Relaxed crystal structures

Ba2TaN3 (C2/c), relaxed in r2SCAN+rVV10:
{"group": "C2/c", "cell": {"a": 6.13, "b": 11.791, "c": 13.24, "beta": 88.58}, "sites": [["Ba", "8f", 0.2457, 0.3015, 0.1422], ["Ba", "8f", 0.2437, 0.6146, 0.0758], ["Ta", "8f", 0.2392, -0.0018, 0.1665], ["N", "8f", 0.1888, 0.8428, 0.1299], ["N", "8f", 0.2753, 0.0902, 0.0491], ["N", "4e", 0, 0.5083, 0.25], ["N", "4e", 0, 0.0653, 0.25]]}

NaTaN2 (R-3m), relaxed in r2SCAN+rVV10:
{"group": "R-3m", "cell": {"a": 3.115, "c": 16.808}, "sites": [["Ta", "3a", 0, 0, 0], ["Na", "3b", 0, 0, 0.5], ["N", "6c", 0, 0, 0.2686]]}

CuTaN2 (R-3m), relaxed in r2SCAN+rVV10:
{"group": "R-3m", "cell": {"a": 3.13, "c": 17.365}, "sites": [["Cu", "3a", 0, 0, 0], ["Ta", "3b", 0, 0, 0.5], ["N", "6c", 0, 0, 0.106]]}

MgBe2Ta2N4 (R-3m), relaxed in r2SCAN+rVV10:
{"group": "R-3m", "cell": {"a": 2.965, "c": 31.741}, "sites": [["Mg", "3a", 0, 0, 0], ["Be", "6c", 0, 0, 0.1445], ["Ta", "6c", 0, 0, 0.416], ["N", "6c", 0, 0, 0.2914], ["N", "6c", 0, 0, 0.2008]]}

Li4Ta2O5 (Pmma), relaxed in r2SCAN+rVV10:
{"group": "Pmma", "cell": {"a": 15.495, "b": 2.915, "c": 4.974}, "sites": [["Li", "4i", 0.092, 0, 0.2431], ["Li", "4j", 0.0654, 0.5, 0.8587], ["Ta", "2e", 0.25, 0, -0.0731], ["Ta", "2f", 0.25, 0.5, 0.4326], ["O", "2a", 0, 0, 0], ["O", "4i", 0.1635, 0, 0.5936], ["O", "4j", 0.1651, 0.5, 0.0994]]}

Li8Ta2O5F4 (P2/m), relaxed in r2SCAN+rVV10:
{"group": "P2/m", "cell": {"a": 5.022, "b": 2.912, "c": 22.625, "beta": 98.14}, "sites": [["F", "1a", 0, 0, 0], ["F", "1e", 0.5, 0.5, 0], ["Li", "2m", 0.3653, 0, 0.0502], ["Li", "2n", 0.8651, 0.5, 0.0502], ["O", "2m", 0.734, 0, 0.1073], ["O", "2n", 0.2341, 0.5, 0.1073], ["Ta", "2m", 0.1051, 0, 0.1666], ["Ta", "2n", 0.6055, 0.5, 0.1666], ["O", "2m", 0.8099, 0, 0.2257], ["O", "2n", 0.3096, 0.5, 0.2261], ["Li", "2m", 0.5085, 0, 0.2824], ["Li", "2n", 0.019, 0.5, 0.2838], ["F", "2m", 0.2085, 0, 0.3348], ["F", "2n", 0.7161, 0.5, 0.3317], ["Li", "2m", 0.8876, 0, 0.38], ["Li", "2n", 0.4431, 0.5, 0.387], ["O", "2m", 0.6321, 0, 0.4402], ["F", "2n", 0.1293, 0.5, 0.4419], ["Li", "2m", 0.3202, 0, 0.4679], ["Li", "2n", 0.8041, 0.5, 0.4634]]}

Li11Ta3O9F4 (Cm), relaxed in r2SCAN+rVV10:
{"group": "Cm", "cell": {"a": 9.972, "b": 5.764, "c": 17.218, "beta": 95.04}, "sites": [["Ta", "2a", 0.921, 0, 0.0764], ["Ta", "2a", 0.0708, 0, 0.9187], ["Ta", "2a", 0.4953, 0, 0.4945], ["Ta", "2a", 0.9949, 0, 0.4944], ["Ta", "4b", 0.2448, 0.2505, 0.4944], ["O", "4b", -0.0041, 0.2342, -0.0025], ["O", "2a", 0.7505, 0, 0.0094], ["O", "2a", 0.2412, 0, 0.9857], ["O", "2a", 0.099, 0, 0.1361], ["O", "4b", 0.8602, 0.247, 0.1382], ["O", "2a", 0.8928, 0, 0.859], ["O", "4b", 0.1315, 0.2468, 0.8568], ["O", "2a", 0.8163, 0, 0.4167], ["O", "2a", 0.3164, 0, 0.4161], ["O", "4b", 0.0666, 0.2504, 0.4167], ["O", "2a", 0.8399, 0, 0.5723], ["O", "2a", 0.34, 0, 0.5721], ["O", "4b", 0.0903, 0.2503, 0.5723], ["F", "2a", 0.4667, 0, 0.275], ["F", "2a", 0.9624, 0, 0.2807], ["F", "4b", 0.2091, 0.2569, 0.2742], ["F", "2a", 0.5234, 0, 0.7165], ["F", "2a", 0.0286, 0, 0.7115], ["F", "4b", 0.2816, 0.2427, 0.7174], ["Li", "2a", 0.4063, 0, 0.0507], ["Li", "4b", 0.1851, 0.221, 0.0627], ["Li", "2a", 0.5853, 0, 0.9446], ["Li", "4b", 0.8069, 0.2213, 0.9326], ["Li", "2a", 0.2807, 0, 0.1944], ["Li", "2a", 0.797, 0, 0.217], ["Li", "4b", 0.0295, 0.2315, 0.2135], ["Li", "2a", 0.7116, 0, 0.8019], ["Li", "2a", 0.1937, 0, 0.7781], ["Li", "4b", 0.9626, 0.2302, 0.7815], ["Li", "2a", 0.6378, 0, 0.3413], ["Li", "2a", 0.1414, 0, 0.342], ["Li", "4b", 0.3877, 0.244, 0.3421], ["Li", "2a", 0.1867, 0, 0.6438], ["Li", "2a", 0.6853, 0, 0.6535], ["Li", "4b", 0.4334, 0.2456, 0.6452]]}

Rb2CuTaS4 (Fddd), relaxed in r2SCAN+rVV10:
{"group": "Fddd", "origin": 2, "cell": {"a": 5.532, "b": 13.446, "c": 23.497}, "sites": [["Ta", "8a", 0.125, 0.125, 0.125], ["Cu", "8b", 0.625, 0.125, 0.125], ["Rb", "16g", 0.125, 0.125, 0.4485], ["S", "32h", 0.3704, 0.0264, 0.1792]]}

Li3TaO4 (C2/c), relaxed in r2SCAN+rVV10:
{"group": "C2/c", "cell": {"a": 8.441, "b": 8.457, "c": 9.254, "beta": 117.08}, "sites": [["Ta", "8f", 0.0796, 0.8581, 0.1247], ["Li", "8f", 0.0421, 0.3969, 0.1252], ["Li", "8f", 0.3139, 0.1179, 0.1143], ["Li", "8f", 0.3187, 0.6232, 0.1359], ["O", "8f", 0.0583, 0.1101, 0.1132], ["O", "8f", 0.0609, 0.6362, 0.1185], ["O", "8f", 0.3051, 0.8747, 0.1316], ["O", "8f", 0.3333, 0.376, 0.1368]]}
